Relaxed structures: Zn0.4375Cd0.5625Te/Zn0.4375Cd0.4375Mg0.125Te on Zn0.5Cd0.5Te(001)

Each layer is strained to the substrate's lattice, and an alloy is one quasirandom cell.

Bulk Zn0.4375Cd0.5625Te, strained in its (001) plane (9 Cd, 16 Te and 7 Zn atoms), relaxed in r2SCAN+rVV10:
32
Lattice="8.9194 0 0 0 8.9194 0 0 0 12.728" pbc="T T T"
Zn 0.045 0.043 0.724
Zn 0.042 4.415 0.736
Cd 4.419 4.41 0.748
Cd 4.42 0.037 0.751
Te 6.799 0 2.229
Te 6.801 4.456 2.257
Te 2.122 0.108 2.356
Te 2.114 4.348 2.383
Zn 2.17 2.212 3.946
Cd 2.168 6.701 3.943
Cd 6.753 6.704 3.947
Cd 6.743 2.212 3.954
Te 4.346 2.224 5.441
Te 0.111 2.127 5.597
Te 4.46 6.687 5.567
Te 0.001 6.805 5.726
Cd 4.419 0.04 7.225
Zn 0.048 0.05 7.24
Cd 0.032 4.425 7.204
Cd 4.404 4.412 7.211
Te 6.799 0.117 8.755
Te 6.69 4.356 8.845
Te 2.125 0.001 8.879
Te 2.206 4.462 8.963
Zn 2.176 2.213 10.371
Zn 6.748 2.213 10.365
Zn 2.171 6.709 10.38
Cd 6.76 6.721 10.373
Te 4.463 2.212 11.724
Te 4.356 6.695 11.841
Te 0.004 2.23 11.922
Te 0.117 6.689 12.047

Bulk Zn0.4375Cd0.4375Mg0.125Te, strained in its (001) plane (7 Cd, 2 Mg, 16 Te and 7 Zn atoms), relaxed in r2SCAN+rVV10:
32
Lattice="8.9194 0 0 0 8.9194 0 0 0 12.6837" pbc="T T T"
Cd 4.492 0.035 0.85
Zn 8.867 0.045 0.848
Cd 8.875 4.411 0.844
Cd 4.508 4.397 0.855
Te 2.122 0.107 2.358
Te 6.781 0 2.476
Te 2.231 4.346 2.503
Te 6.693 4.461 2.625
Zn 2.212 2.171 3.991
Zn 6.709 2.176 3.999
Cd 2.209 6.738 3.999
Zn 6.709 6.745 4.011
Te 4.46 2.119 5.432
Te 0.002 2.151 5.475
Te 4.565 6.799 5.557
Te 8.811 6.772 5.604
Zn 4.498 0.046 7.075
Zn 8.891 0.048 7.076
Cd 4.505 4.418 7.079
Mg 8.895 4.419 7.069
Te 2.233 0.046 8.495
Te 6.695 0.115 8.598
Te 2.196 4.44 8.688
Te 6.741 4.349 8.786
Mg 2.202 2.187 10.279
Zn 6.712 2.172 10.275
Cd 6.72 6.75 10.26
Cd 2.194 6.769 10.257
Te 4.544 2.21 11.769
Te 8.825 2.113 11.877
Te 4.456 6.681 11.91
Te 8.916 6.799 12.02

A superlattice of the two layers (25 Cd, 2 Mg, 48 Te and 21 Zn atoms), relaxed in r2SCAN:
96
Lattice="8.9194 0 0 0 8.9194 0 0 0 38.1175" pbc="T T T"
Cd 4.434 0.031 0.747
Zn 8.915 0.037 0.726
Cd 4.435 4.406 0.748
Zn 8.913 4.413 0.756
Te 6.782 0.017 2.268
Te 2.111 0.088 2.321
Te 6.784 4.437 2.306
Te 2.108 4.361 2.355
Zn 2.167 2.206 3.912
Cd 2.166 6.7 3.941
Cd 6.736 2.209 4.005
Cd 6.749 6.706 3.958
Te 4.322 2.22 5.447
Te 0.13 2.127 5.601
Te 4.453 6.685 5.572
Te 0.004 6.805 5.729
Cd 4.412 0.036 7.228
Zn 0.051 0.051 7.243
Cd 0.036 4.425 7.207
Cd 4.397 4.41 7.215
Te 6.797 0.122 8.753
Te 6.689 4.359 8.844
Te 2.123 0.002 8.885
Te 2.206 4.464 8.972
Zn 2.178 2.214 10.376
Zn 6.748 2.218 10.367
Zn 2.174 6.711 10.385
Cd 6.759 6.726 10.372
Te 4.462 2.209 11.731
Te 4.356 6.701 11.845
Te 0.006 2.227 11.923
Te 0.119 6.693 12.045
Zn 0.052 0.042 13.455
Cd 4.413 0.038 13.493
Zn 0.049 4.416 13.454
Cd 4.412 4.413 13.473
Te 6.806 4.466 14.96
Te 6.805 8.91 14.952
Te 2.117 0.115 15.108
Te 2.11 4.343 15.115
Cd 6.747 2.222 16.641
Zn 2.159 2.223 16.704
Cd 2.162 6.693 16.677
Cd 6.77 6.695 16.67
Te 4.375 2.24 18.15
Te 0.068 2.15 18.341
Te 4.471 6.665 18.272
Te 0.001 6.784 18.473
Cd 4.476 0.034 19.892
Cd 4.477 4.409 19.943
Zn 8.916 0.051 19.955
Cd 8.909 4.424 19.999
Te 6.777 0.018 21.526
Te 2.151 0.093 21.478
Te 2.251 4.363 21.652
Te 6.675 4.456 21.704
Zn 2.222 2.167 23.098
Zn 6.704 2.176 23.085
Cd 2.217 6.747 23.138
Zn 6.703 6.754 23.08
Te 4.469 2.12 24.533
Te 8.917 2.16 24.568
Te 4.584 6.8 24.66
Te 8.793 6.773 24.698
Zn 4.506 0.047 26.168
Zn 8.886 0.053 26.165
Cd 4.508 4.417 26.182
Mg 8.893 4.427 26.172
Te 2.235 0.043 27.576
Te 6.694 0.118 27.686
Te 2.197 4.434 27.786
Te 6.743 4.352 27.887
Cd 2.203 6.773 29.346
Mg 2.21 2.17 29.362
Zn 6.704 2.168 29.363
Cd 6.71 6.76 29.35
Te 8.828 2.09 30.938
Te 4.544 2.188 30.868
Te 4.458 6.698 31.016
Te 8.915 6.818 31.09
Cd 8.873 4.407 32.542
Zn 8.866 0.046 32.627
Cd 4.523 4.393 32.616
Cd 4.506 0.034 32.676
Te 2.104 0.118 34.153
Te 2.207 4.336 34.201
Te 6.814 8.913 34.305
Te 6.732 4.458 34.354
Cd 2.162 6.7 35.719
Zn 2.162 2.214 35.752
Zn 6.752 2.214 35.78
Zn 6.767 6.695 35.808
Te 4.446 2.212 37.108
Te 4.537 6.684 37.22
Te 0.006 2.235 37.331
Te 8.857 6.675 37.447
